Relaxed structures: Fm-3m Rh(100) on Pnnm InS(100)

12 cells of Rh(100) on 2 of InS(100), with [011] along [001]; the film is strained by −0.3% and −1.8% in the plane and +1.0% along its normal. The learned potential PET-MAD placed the film on the substrate, for up to three pairs of terminations. DFT then relaxed up to 6 Å on each side of the interface, with the rest of the substrate held and the rest of the film rigid, and the same atoms of each slab alone.

The interface (In40Rh84S40), relaxed in r2SCAN+rVV10:
164
Lattice="7.9088 0 0 0 10.6999 0 0 0 50.4" pbc="T T F"
S 0.004 6.6 7.152
S 3.959 6.6 7.152
In 1.982 6.918 8.485
In 5.936 6.918 8.485
S 1.981 9.19 9.636
S 5.935 9.19 9.636
In 1.972 4.712 10.35
In 5.926 4.712 10.35
In 0.004 9.355 11.193
In 3.958 9.355 11.193
S 3.949 3.404 11.355
S 7.903 3.404 11.355
S 0.005 6.921 12.012
S 3.959 6.921 12.012
In 3.954 1.146 12.491
In 7.908 1.146 12.491
In 1.982 6.64 13.623
In 5.937 6.64 13.623
S 1.977 1.636 14.053
S 5.932 1.636 14.053
S 1.977 9.064 14.222
S 5.932 9.064 14.222
In 1.977 4.075 14.697
In 5.932 4.075 14.697
In 0 9.425 15.821
In 3.954 9.425 15.821
S 0 3.714 16.296
S 3.954 3.714 16.296
S 0 6.986 16.466
S 3.954 6.986 16.466
In 0 1.275 16.941
In 3.954 1.275 16.941
In 1.977 6.625 18.065
In 5.932 6.625 18.065
S 1.977 1.636 18.54
S 5.932 1.636 18.54
S 1.977 9.064 18.709
S 5.932 9.064 18.709
In 1.977 4.075 19.185
In 5.932 4.075 19.185
In 0 9.425 20.309
In 3.954 9.425 20.309
S 0 3.714 20.784
S 3.954 3.714 20.784
S 0 6.986 20.953
S 3.954 6.986 20.953
In 0 1.275 21.429
In 3.954 1.275 21.429
In 1.977 6.625 22.552
In 5.932 6.625 22.552
S 1.977 1.636 23.028
S 5.932 1.636 23.028
S 1.977 9.064 23.197
S 5.932 9.064 23.197
In 1.977 4.075 23.673
In 5.932 4.075 23.673
In 0 9.425 24.796
In 3.954 9.425 24.796
S 3.946 3.717 25.272
S 7.908 3.67 25.256
S 3.946 6.993 25.35
S 0.014 7.002 25.415
In 0.057 1.232 25.944
In 3.956 1.285 25.897
In 2.044 6.604 26.988
In 5.848 6.669 27.03
S 5.942 1.802 27.508
S 1.999 1.686 27.585
S 5.787 9.073 27.72
In 6.759 4.243 28.031
S 1.755 8.916 27.961
In 1.64 4.196 28.303
In 7.534 8.854 29.527
In 5.709 0.752 29.832
In 1.004 1.013 29.948
S 4.722 6.646 29.904
In 3.353 9.051 29.91
S 3.081 3.639 30.464
S 6.204 3.706 30.541
S 0.759 6.363 30.537
Rh 4.639 5.05 31.597
Rh 4.678 2.357 31.717
Rh 7.356 2.311 31.848
Rh 7.326 10.347 31.76
Rh 7.323 5.044 31.943
Rh 2.05 7.688 31.949
Rh 4.704 7.714 31.9
Rh 7.322 7.681 31.899
Rh 4.66 10.329 31.914
Rh 2.048 2.315 31.958
Rh 2.025 5.024 31.954
Rh 2.059 10.34 31.953
Rh 0.719 0.993 33.794
Rh 3.382 1.002 33.797
Rh 5.998 0.997 33.76
Rh 3.392 3.691 33.833
Rh 5.985 3.681 33.812
Rh 3.377 6.353 33.827
Rh 5.995 6.36 33.821
Rh 0.727 9.039 33.808
Rh 3.378 9.019 33.82
Rh 6.015 9.035 33.781
Rh 0.725 3.656 33.854
Rh 0.723 6.345 33.861
Rh 2.048 2.327 35.709
Rh 4.688 2.328 35.714
Rh 7.315 2.327 35.702
Rh 2.054 5.014 35.711
Rh 4.689 5.006 35.708
Rh 7.313 5.01 35.708
Rh 2.054 7.699 35.728
Rh 4.69 7.695 35.705
Rh 7.312 7.7 35.724
Rh 2.051 10.356 35.714
Rh 4.691 10.379 35.708
Rh 7.315 10.357 35.707
Rh 0.73 1 37.631
Rh 3.366 1 37.631
Rh 6.003 1 37.631
Rh 0.73 3.675 37.631
Rh 3.366 3.675 37.631
Rh 6.003 3.675 37.631
Rh 0.73 6.35 37.631
Rh 3.366 6.35 37.631
Rh 6.003 6.35 37.631
Rh 0.73 9.025 37.631
Rh 3.366 9.025 37.631
Rh 6.003 9.025 37.631
Rh 2.049 2.338 39.542
Rh 4.686 2.338 39.542
Rh 7.322 2.338 39.542
Rh 2.049 5.013 39.542
Rh 4.686 5.013 39.542
Rh 7.322 5.013 39.542
Rh 2.049 7.688 39.542
Rh 4.686 7.688 39.542
Rh 7.322 7.688 39.542
Rh 2.049 10.363 39.542
Rh 4.686 10.363 39.542
Rh 7.322 10.363 39.542
Rh 0.732 0.998 41.448
Rh 3.369 0.998 41.448
Rh 6.005 0.998 41.448
Rh 0.732 3.673 41.448
Rh 3.369 3.673 41.448
Rh 6.005 3.673 41.448
Rh 0.732 6.348 41.448
Rh 3.369 6.348 41.448
Rh 6.005 6.348 41.448
Rh 0.732 9.023 41.448
Rh 3.369 9.023 41.448
Rh 6.005 9.023 41.448
Rh 2.054 2.335 43.282
Rh 4.69 2.335 43.282
Rh 7.326 2.335 43.282
Rh 2.054 5.01 43.282
Rh 4.69 5.01 43.282
Rh 7.326 5.01 43.282
Rh 2.054 7.685 43.282
Rh 4.69 7.685 43.282
Rh 7.326 7.685 43.282
Rh 2.054 10.36 43.282
Rh 4.69 10.36 43.282
Rh 7.326 10.36 43.282

The strained slab of Fm-3m Rh(100) alone (Rh84), relaxed in r2SCAN+rVV10:
84
Lattice="7.9088 0 0 0 10.6999 0 0 0 25.6" pbc="T T F"
Rh 2.057 2.323 7.12
Rh 4.693 2.323 7.12
Rh 7.33 2.323 7.12
Rh 2.057 4.998 7.12
Rh 4.693 4.998 7.119
Rh 7.33 4.998 7.12
Rh 2.057 7.673 7.12
Rh 4.693 7.673 7.12
Rh 7.33 7.673 7.12
Rh 2.057 10.348 7.12
Rh 4.693 10.348 7.119
Rh 7.33 10.348 7.12
Rh 0.739 0.986 8.969
Rh 3.375 0.986 8.969
Rh 6.011 0.986 8.969
Rh 0.739 3.66 8.97
Rh 3.375 3.661 8.969
Rh 6.011 3.66 8.969
Rh 0.739 6.336 8.97
Rh 3.375 6.336 8.969
Rh 6.011 6.336 8.969
Rh 0.739 9.011 8.969
Rh 3.375 9.011 8.969
Rh 6.011 9.011 8.969
Rh 2.056 2.323 10.874
Rh 4.693 2.323 10.874
Rh 7.329 2.323 10.874
Rh 2.056 4.998 10.874
Rh 4.693 4.998 10.874
Rh 7.329 4.998 10.874
Rh 2.056 7.673 10.874
Rh 4.693 7.673 10.874
Rh 7.329 7.673 10.874
Rh 2.056 10.348 10.874
Rh 4.693 10.348 10.874
Rh 7.329 10.348 10.874
Rh 0.738 0.986 12.801
Rh 3.374 0.986 12.801
Rh 6.01 0.986 12.801
Rh 0.738 3.661 12.801
Rh 3.374 3.661 12.801
Rh 6.01 3.661 12.801
Rh 0.738 6.336 12.801
Rh 3.374 6.336 12.801
Rh 6.01 6.336 12.801
Rh 0.738 9.011 12.801
Rh 3.374 9.011 12.801
Rh 6.01 9.011 12.801
Rh 2.057 2.324 14.712
Rh 4.693 2.324 14.712
Rh 7.33 2.324 14.712
Rh 2.057 4.999 14.712
Rh 4.693 4.999 14.712
Rh 7.33 4.999 14.712
Rh 2.057 7.674 14.712
Rh 4.693 7.674 14.712
Rh 7.33 7.674 14.712
Rh 2.057 10.349 14.712
Rh 4.693 10.349 14.712
Rh 7.33 10.349 14.712
Rh 0.74 0.984 16.618
Rh 3.376 0.984 16.618
Rh 6.013 0.984 16.618
Rh 0.74 3.659 16.618
Rh 3.376 3.659 16.618
Rh 6.013 3.659 16.618
Rh 0.74 6.334 16.618
Rh 3.376 6.334 16.618
Rh 6.013 6.334 16.618
Rh 0.74 9.009 16.618
Rh 3.376 9.009 16.618
Rh 6.013 9.009 16.618
Rh 2.062 2.321 18.452
Rh 4.698 2.321 18.452
Rh 7.334 2.321 18.452
Rh 2.062 4.996 18.452
Rh 4.698 4.996 18.452
Rh 7.334 4.996 18.452
Rh 2.062 7.671 18.452
Rh 4.698 7.671 18.452
Rh 7.334 7.671 18.452
Rh 2.062 10.346 18.452
Rh 4.698 10.346 18.452
Rh 7.334 10.346 18.452
